Relaxed point defects in Tc3Si (P42/n)

Each is one defect in a periodic cell, named by the atoms that it adds and removes. Nearby atoms may have rearranged, and its site needn't be the most stable one. Unless it was free, the lattice is the bulk crystal's, which may come from another functional.

Cu in place of one Tc atom (CuSi16Tc47), relaxed in r2SCAN:
64
Lattice="0 0 9.4708 9.674 0 0 0 9.674 0" pbc="T T T"
Si 2.916 0.436 0.005
Tc 0.992 2.136 0.034
Tc 3.839 2.713 0.037
Si 1.914 4.41 0.001
Si 7.76 5.291 0.026
Si 6.78 9.224 0.011
Tc 8.878 0.294 1.059
Tc 5.639 4.55 1.052
Tc 6.251 1.703 1.175
Tc 8.252 3.187 1.18
Tc 3.177 6.25 1.19
Tc 1.677 8.27 1.196
Cu 0.352 5.618 1.256
Tc 4.611 8.884 1.324
Tc 2.71 0.985 2.321
Tc 2.069 3.859 2.327
Si 9.261 7.713 2.338
Si 0.439 1.929 2.369
Si 4.368 2.922 2.367
Tc 7.619 5.83 2.405
Si 5.328 6.735 2.361
Tc 6.994 8.698 2.415
Tc 5.105 0.809 3.421
Tc 9.417 4.039 3.445
Tc 3.449 7.992 3.546
Tc 8.004 1.405 3.552
Tc 6.503 3.427 3.553
Tc 1.411 6.563 3.601
Tc 4.021 5.111 3.668
Tc 0.803 9.394 3.681
Si 2.913 0.443 4.734
Si 1.93 4.398 4.739
Si 7.734 5.294 4.744
Tc 5.825 6.965 4.681
Tc 8.688 7.56 4.695
Si 6.765 9.239 4.744
Tc 0.977 2.113 4.785
Tc 3.84 2.715 4.776
Tc 8.885 0.254 5.799
Tc 5.618 4.584 5.789
Tc 6.24 1.695 5.906
Tc 8.287 3.166 5.89
Tc 3.155 6.235 5.941
Tc 1.679 8.259 5.926
Tc 0.258 5.63 6.041
Tc 4.598 8.895 6.046
Tc 2.708 0.979 7.067
Si 0.44 1.933 7.111
Si 4.387 2.906 7.103
Tc 2.118 3.847 7.067
Si 5.28 6.774 7.096
Si 9.225 7.73 7.113
Tc 7.537 5.822 7.154
Tc 6.977 8.695 7.164
Tc 5.109 0.802 8.162
Tc 9.386 4.045 8.168
Tc 7.992 1.402 8.28
Tc 6.517 3.445 8.279
Tc 1.43 6.51 8.272
Tc 3.448 7.994 8.307
Tc 4.03 5.107 8.42
Tc 0.792 9.408 8.413
Tc 5.825 6.949 9.432
Tc 8.687 7.536 9.453

Cu in place of one Si atom (CuSi15Tc48), relaxed in r2SCAN:
64
Lattice="0 0 9.4708 9.674 0 0 0 9.674 0" pbc="T T T"
Si 2.908 0.437 0.001
Tc 0.991 2.116 0.016
Tc 3.83 2.713 0.031
Si 1.924 4.397 0.003
Si 7.762 5.278 0.01
Si 6.749 9.218 0.006
Tc 8.861 0.293 1.031
Tc 5.636 4.573 1.052
Tc 6.253 1.682 1.177
Tc 8.281 3.143 1.179
Tc 3.152 6.244 1.195
Tc 1.673 8.286 1.191
Tc 0.271 5.635 1.32
Tc 4.566 8.871 1.316
Tc 2.718 0.994 2.331
Tc 2.131 3.827 2.332
Cu 0.424 1.923 2.403
Si 4.407 2.903 2.362
Tc 7.555 5.824 2.413
Si 5.286 6.763 2.36
Si 9.23 7.765 2.359
Tc 6.964 8.688 2.413
Tc 5.076 0.779 3.421
Tc 9.434 4.061 3.426
Tc 7.95 1.398 3.541
Tc 6.528 3.436 3.535
Tc 1.402 6.526 3.568
Tc 3.439 7.986 3.569
Tc 4.041 5.097 3.67
Tc 0.83 9.399 3.688
Si 2.909 0.447 4.74
Si 1.937 4.398 4.736
Si 7.745 5.284 4.74
Tc 5.818 6.96 4.688
Tc 8.692 7.554 4.686
Si 6.759 9.222 4.739
Tc 0.995 2.139 4.794
Tc 3.836 2.711 4.769
Tc 8.878 0.264 5.777
Tc 5.63 4.57 5.791
Tc 6.24 1.68 5.908
Tc 8.267 3.15 5.905
Tc 3.159 6.24 5.933
Tc 1.687 8.272 5.941
Tc 0.261 5.632 6.047
Tc 4.575 8.878 6.054
Tc 2.708 0.994 7.062
Si 0.434 1.93 7.104
Si 4.397 2.905 7.098
Tc 2.136 3.854 7.058
Tc 7.551 5.816 7.149
Si 5.287 6.763 7.095
Si 9.227 7.745 7.098
Tc 6.964 8.691 7.146
Tc 5.093 0.793 8.161
Tc 9.424 4.049 8.156
Tc 7.978 1.393 8.268
Tc 6.523 3.435 8.281
Tc 1.4 6.526 8.303
Tc 3.439 7.989 8.3
Tc 4.045 5.095 8.418
Tc 0.792 9.421 8.408
Tc 5.825 6.95 9.424
Tc 8.683 7.558 9.429
